Relaxed structures: P42/mnm IrO2(100) on C2/m Ga2O3(100)

4 cells of IrO2(100) on 3 of Ga2O3(100), with [001] along [010]; the film is strained by −2.6% and −3.8% in the plane and +4.1% along its normal. The learned potential PET-MAD placed the film on the substrate, for up to three pairs of terminations. DFT then relaxed up to 6 Å on each side of the interface, with the rest of the substrate held and the rest of the film rigid, and the same atoms of each slab alone.

The interface (48 Ga, 24 Ir and 120 O atoms), relaxed in r2SCAN+rVV10:
192
Lattice="3.0397 0 0 0 17.4209 0 0 0 50.4" pbc="T T F"
O 1.518 1.219 6.791
O 1.52 4.522 6.81
O 1.518 7.026 6.791
O 1.52 10.329 6.81
O 1.518 12.833 6.791
O 1.52 16.136 6.81
Ga 3.038 5.777 7.068
Ga 3.038 11.584 7.068
Ga 3.038 17.391 7.068
Ga 1.519 2.866 7.669
Ga 1.519 8.673 7.669
Ga 1.519 14.48 7.669
O 3.039 2.854 8.731
O 3.039 8.661 8.731
O 3.039 14.468 8.731
O 0 5.8 8.959
O 0 11.607 8.959
O 0 17.414 8.959
Ga 1.52 5.769 9.973
Ga 1.52 11.575 9.973
Ga 1.52 17.382 9.973
Ga 3.038 2.958 10.68
Ga 3.038 8.765 10.68
Ga 3.038 14.572 10.68
O 1.518 4.153 10.814
O 1.518 9.96 10.814
O 1.518 15.767 10.814
O 1.519 1.573 10.884
O 1.519 7.38 10.884
O 1.519 13.187 10.884
O 0 2.749 12.703
O 0 8.556 12.703
O 0 14.363 12.703
O 0 0.141 12.791
O 0 5.948 12.791
O 0 11.755 12.791
Ga 1.52 1.353 12.871
Ga 1.52 7.16 12.871
Ga 1.52 12.967 12.871
Ga 0 4.341 13.679
Ga 0 10.148 13.679
Ga 0 15.955 13.679
O 1.52 4.299 14.717
O 1.52 10.106 14.717
O 1.52 15.913 14.717
O 1.52 1.485 14.801
O 1.52 7.292 14.801
O 1.52 13.099 14.801
Ga 0 1.442 15.84
Ga 0 7.249 15.84
Ga 0 13.056 15.84
Ga 1.52 4.431 16.648
Ga 1.52 10.237 16.648
Ga 1.52 16.044 16.648
O 0 5.643 16.728
O 0 11.45 16.728
O 0 17.256 16.728
O 0 3.035 16.816
O 0 8.842 16.816
O 0 14.649 16.816
O 1.52 4.206 18.644
O 1.52 10.013 18.644
O 1.52 15.82 18.644
O 1.52 1.599 18.732
O 1.52 7.405 18.732
O 1.52 13.213 18.732
Ga 0 2.811 18.812
Ga 0 8.618 18.812
Ga 0 14.425 18.812
Ga 1.52 5.799 19.62
Ga 1.52 11.606 19.62
Ga 1.52 17.413 19.62
O 0 2.942 20.743
O 0 5.756 20.659
O 0 8.749 20.743
O 0 11.563 20.659
O 0 14.556 20.743
O 0 17.37 20.659
Ga 1.52 2.9 21.781
Ga 1.52 8.707 21.781
Ga 1.52 14.514 21.781
Ga 0 0.081 22.589
Ga 0 5.888 22.589
Ga 0 11.695 22.589
O 1.52 1.293 22.669
O 1.52 7.1 22.669
O 1.52 12.907 22.669
O 1.52 4.492 22.757
O 1.52 10.299 22.757
O 1.52 16.106 22.757
O 0 3 24.604
O 0 5.649 24.566
O 0 11.457 24.59
O 0 17.322 24.599
Ga 1.52 4.224 24.68
O 0.001 8.934 24.697
O 0 14.738 24.682
Ga 1.52 15.933 24.776
Ga 1.52 10.104 24.872
Ga 0.001 7.277 25.476
Ga 0.001 13.09 25.454
Ga 0.001 1.467 25.596
O 1.52 12.936 26.432
O 1.52 7.379 26.466
O 1.52 4.221 26.553
O 1.52 1.463 26.689
O 1.52 16.18 26.691
O 1.52 10.172 26.955
Ga 0.001 4.323 27.552
Ga 0 16.079 27.744
Ga 0 10.152 28.065
O 0.001 5.977 28.172
O 0.001 14.338 28.213
Ga 1.521 7.102 28.344
Ga 1.521 13.247 28.282
Ga 1.52 1.472 28.608
O 0.001 2.926 28.742
O 0.001 12.008 28.76
O 0.001 0.161 28.889
O 0.001 8.444 28.924
O 1.521 15.536 29.878
O 1.521 10.519 30.128
O 1.52 6.604 30.185
O 1.52 1.81 30.435
Ir 0.001 11.583 30.795
Ir 0.001 16.316 30.816
Ir 0 2.971 30.922
Ir 0.001 7.593 30.928
O 1.521 12.707 31.488
O 1.52 4.095 31.57
O 1.52 8.52 31.741
O 1.521 17.126 31.77
O 0.001 14.924 32.191
O 0.003 6.304 32.386
O 0.001 10.683 32.504
O 0.001 1.979 32.567
Ir 1.521 13.976 33.034
Ir 1.523 5.301 33.135
Ir 1.521 9.687 33.248
Ir 1.521 0.941 33.259
O 0.003 4.367 33.994
O 0.001 13.074 33.951
O 0.001 17.41 34.044
O 0.001 8.737 34.055
O 1.521 15.227 34.604
O 1.521 2.188 34.746
O 1.521 6.535 34.673
O 1.521 10.921 34.729
Ir 0.001 3.136 35.533
Ir 0.001 7.466 35.524
Ir 0.001 11.861 35.522
Ir 0.001 16.151 35.502
O 1.521 4.051 36.364
O 1.521 8.406 36.364
O 1.521 12.761 36.364
O 1.521 17.117 36.364
O 0.002 1.873 37.02
O 0.002 6.228 37.02
O 0.002 10.584 37.02
O 0.002 14.939 37.02
Ir 1.522 0.943 37.855
Ir 1.522 5.298 37.855
Ir 1.522 9.653 37.855
Ir 1.522 14.008 37.855
O 0.001 0.011 38.697
O 0.001 4.367 38.697
O 0.001 8.722 38.697
O 0.001 13.077 38.697
O 1.52 2.187 39.354
O 1.52 6.542 39.354
O 1.52 10.898 39.354
O 1.52 15.253 39.354
Ir 0 3.121 40.202
Ir 0 7.477 40.202
Ir 0 11.832 40.202
Ir 0 16.187 40.202
O 1.52 4.104 40.996
O 1.52 8.46 40.996
O 1.52 12.815 40.996
O 1.52 17.17 40.996
O 3.036 1.872 41.695
O 3.036 6.228 41.695
O 3.036 10.583 41.695
O 3.036 14.938 41.695
Ir 1.517 0.902 42.547
Ir 1.517 5.257 42.547
Ir 1.517 9.612 42.547
Ir 1.517 13.967 42.547
O 3.038 0.355 43.587
O 3.038 4.71 43.587
O 3.038 9.065 43.587
O 3.038 13.42 43.587

The strained slab of P42/mnm IrO2(100) alone (24 Ir and 48 O atoms), relaxed in r2SCAN+rVV10:
72
Lattice="3.0397 0 0 0 17.4209 0 0 0 26.88" pbc="T T F"
O 1.522 2.426 6.645
O 1.521 6.781 6.645
O 1.522 11.136 6.645
O 1.521 15.491 6.645
Ir 0.002 3.138 7.572
Ir 0.002 7.493 7.572
Ir 0.003 11.848 7.572
Ir 0.001 16.203 7.572
O 1.522 4.15 8.381
O 1.521 8.505 8.381
O 1.522 12.861 8.381
O 1.521 17.216 8.381
O 0.002 2.026 9.179
O 0.001 6.381 9.179
O 0.002 10.736 9.179
O 0.001 15.091 9.179
Ir 1.522 0.988 9.91
Ir 1.521 5.343 9.91
Ir 1.522 9.698 9.91
Ir 1.521 14.053 9.91
O 0.002 0.05 10.76
O 0.001 4.405 10.759
O 0.002 8.76 10.759
O 0.001 13.115 10.759
O 1.522 2.232 11.437
O 1.522 6.588 11.437
O 1.522 10.943 11.437
O 1.522 15.298 11.437
Ir 0.002 3.168 12.269
Ir 0.002 7.523 12.269
Ir 0.002 11.878 12.269
Ir 0.002 16.233 12.269
O 1.522 4.097 13.111
O 1.522 8.453 13.111
O 1.522 12.808 13.111
O 1.522 17.163 13.111
O 0.004 1.92 13.767
O 0.004 6.275 13.767
O 0.004 10.63 13.767
O 0.004 14.985 13.767
Ir 1.523 0.989 14.602
Ir 1.523 5.344 14.602
Ir 1.523 9.7 14.602
Ir 1.523 14.055 14.602
O 0.003 0.058 15.444
O 0.003 4.413 15.444
O 0.003 8.768 15.444
O 0.003 13.123 15.444
O 1.521 2.234 16.101
O 1.521 6.589 16.101
O 1.521 10.944 16.101
O 1.521 15.299 16.101
Ir 0.002 3.168 16.949
Ir 0.002 7.523 16.949
Ir 0.002 11.878 16.949
Ir 0.002 16.233 16.949
O 1.521 4.151 17.743
O 1.521 8.506 17.743
O 1.521 12.861 17.743
O 1.521 17.216 17.743
O 3.038 1.919 18.443
O 3.038 6.274 18.443
O 3.038 10.629 18.443
O 3.038 14.985 18.443
Ir 1.518 0.948 19.294
Ir 1.518 5.303 19.294
Ir 1.518 9.658 19.294
Ir 1.518 14.014 19.294
O 3.039 0.401 20.334
O 3.039 4.756 20.334
O 3.039 9.112 20.334
O 3.039 13.467 20.334
